Relaxed surfaces of Sr3Bi2Se6 (R-3m)

Miller indices refer to the conventional cell with roughly a = 4.3 Å, c = 62.8 Å. A slab's termination, or an adsorbate's site, needn't be the most stable one. Unless it was free, the lattice is the bulk crystal's, which may come from another functional.

A (0001) slab (2 Bi, 6 Se and 3 Sr atoms), relaxed in r2SCAN+rVV10:
11
Lattice="4.297 0 0 -2.1485 3.7213 0 0 0 33.1573" pbc="T T F"
Se 0 0 7.701
Bi 2.149 1.24 9.158
Se 0 2.481 11.072
Sr 0 0 12.897
Se 2.149 1.24 14.738
Sr 0 2.481 16.579
Se 0 0 18.419
Sr 2.149 1.24 20.26
Se 0 2.481 22.086
Bi 0 0 24
Se 2.149 1.24 25.456
